Relaxed structures: In0.6875Ga0.3125As/In0.25Al0.75As0.4375Sb0.5625 on In0.75Al0.25As(001)

Each layer is strained to the substrate's lattice, and an alloy is one quasirandom cell.

Bulk In0.25Al0.75As0.4375Sb0.5625, strained in its (001) plane (12 Al, 7 As, 4 In and 9 Sb atoms), relaxed in r2SCAN+rVV10:
32
Lattice="8.4584 0 0 0 8.4584 0 0 0 12.1763" pbc="T T T"
Al 4.349 4.257 0.643
Al 4.262 8.422 0.74
Al 8.326 4.263 0.816
Al -0.001 8.419 0.915
As 2.163 8.384 2.139
Sb 2.155 4.285 2.18
As 6.286 4.311 2.186
As 6.319 8.367 2.159
Al 6.331 6.357 3.575
In 6.286 2.092 3.669
Al 2.116 6.475 3.683
In 2.194 1.986 3.784
Sb 8.405 6.394 5.244
Sb 4.271 6.47 5.178
As 4.283 1.974 5.343
Sb 8.427 2.089 5.448
In 4.248 4.178 6.723
Al 4.354 0.054 6.852
Al 8.427 4.296 6.879
Al 8.305 8.415 6.994
Sb 2.156 8.381 8.337
As 6.27 0.003 8.435
Sb 2.087 4.319 8.426
Sb 6.359 4.224 8.511
Al 6.228 6.471 9.924
Al 6.242 1.983 9.952
Al 2.251 6.376 10.036
In 2.201 2.095 10.054
Sb 8.436 6.388 11.423
As 4.277 6.378 11.454
As 4.361 2.076 11.561
Sb 8.337 2.069 11.556

A superlattice of the two layers (18 Al, 35 As, 6 Ga, 24 In and 13 Sb atoms), relaxed in r2SCAN:
96
Lattice="8.4584 0 0 0 8.4584 0 0 0 36.0246" pbc="T T T"
In 4.222 4.176 0.627
Ga 4.251 0.05 0.687
In 0.017 4.292 0.692
In 8.445 8.418 0.781
As 2.251 0.006 2.167
As 6.213 0.014 2.19
As 2.138 4.235 2.208
As 6.33 4.226 2.178
In 2.155 2.12 3.749
In 2.187 6.348 3.743
In 6.283 6.333 3.71
In 6.31 2.136 3.753
As 8.445 6.354 5.181
As 0.003 2.111 5.251
As 4.231 2.228 5.369
As 4.256 6.244 5.352
Ga 4.249 4.252 6.803
In 8.437 4.26 6.769
In 8.431 8.433 6.759
In 4.252 8.452 6.775
As 2.215 4.329 8.201
As 6.344 0.002 8.345
As 6.241 4.231 8.288
As 2.11 8.361 8.257
In 2.145 2.123 9.648
Ga 2.151 6.341 9.643
Ga 6.305 2.115 9.665
Ga 6.31 6.344 9.658
As 0.005 6.314 10.934
As 8.359 2.14 11.012
As 4.32 2.025 11.132
As 4.227 6.425 11.054
In 8.434 4.247 12.549
Ga 4.244 8.436 12.521
In 8.451 8.437 12.488
In 4.252 4.244 12.554
As 2.208 0.002 13.946
As 6.256 8.435 13.951
As 2.114 4.216 14.059
As 6.344 4.233 14.111
In 2.131 6.364 15.547
In 2.138 2.083 15.577
In 6.321 2.053 15.561
In 6.331 6.387 15.574
As 8.449 2.075 17.115
As 0.003 6.362 17.105
As 4.229 6.355 17.131
As 4.24 2.083 17.173
Al 4.304 4.239 18.422
Al 8.38 4.222 18.392
Al 0.003 8.444 18.454
Al 4.228 8.426 18.487
As 6.349 4.286 19.801
As 2.099 8.387 19.802
As 6.361 8.386 19.774
Sb 2.107 4.277 19.9
Al 6.372 6.355 21.173
In 6.323 2.089 21.309
Al 2.078 6.487 21.348
In 2.161 1.967 21.461
Sb 4.288 6.472 22.769
Sb 8.387 6.398 22.908
As 4.293 1.966 22.959
Sb 8.417 2.087 23.132
In 4.254 4.18 24.33
Al 4.36 0.045 24.468
Al 8.424 4.302 24.531
Al 8.298 8.409 24.651
Sb 2.097 4.323 26.049
Sb 2.16 8.379 25.963
As 6.263 0.001 26.067
Sb 6.35 4.226 26.141
Al 6.229 6.472 27.547
Al 6.245 1.983 27.573
In 2.195 2.098 27.679
Al 2.246 6.376 27.661
As 4.28 6.381 29.057
Sb 8.43 6.389 29.057
As 4.365 2.077 29.164
Sb 8.33 2.07 29.194
Al 4.361 4.262 30.404
Al 4.265 8.422 30.506
Al 8.308 4.268 30.632
Al 8.45 8.419 30.733
Sb 2.182 4.291 31.923
As 2.192 8.39 31.909
As 6.252 4.32 31.995
As 6.285 8.364 31.96
Al 6.283 6.367 33.396
Al 2.172 6.467 33.427
In 2.259 2.008 33.529
In 6.22 2.086 33.472
Sb 8.45 6.389 34.902
Sb 8.455 2.095 35.084
Sb 4.237 6.455 35.058
As 4.254 1.995 35.213
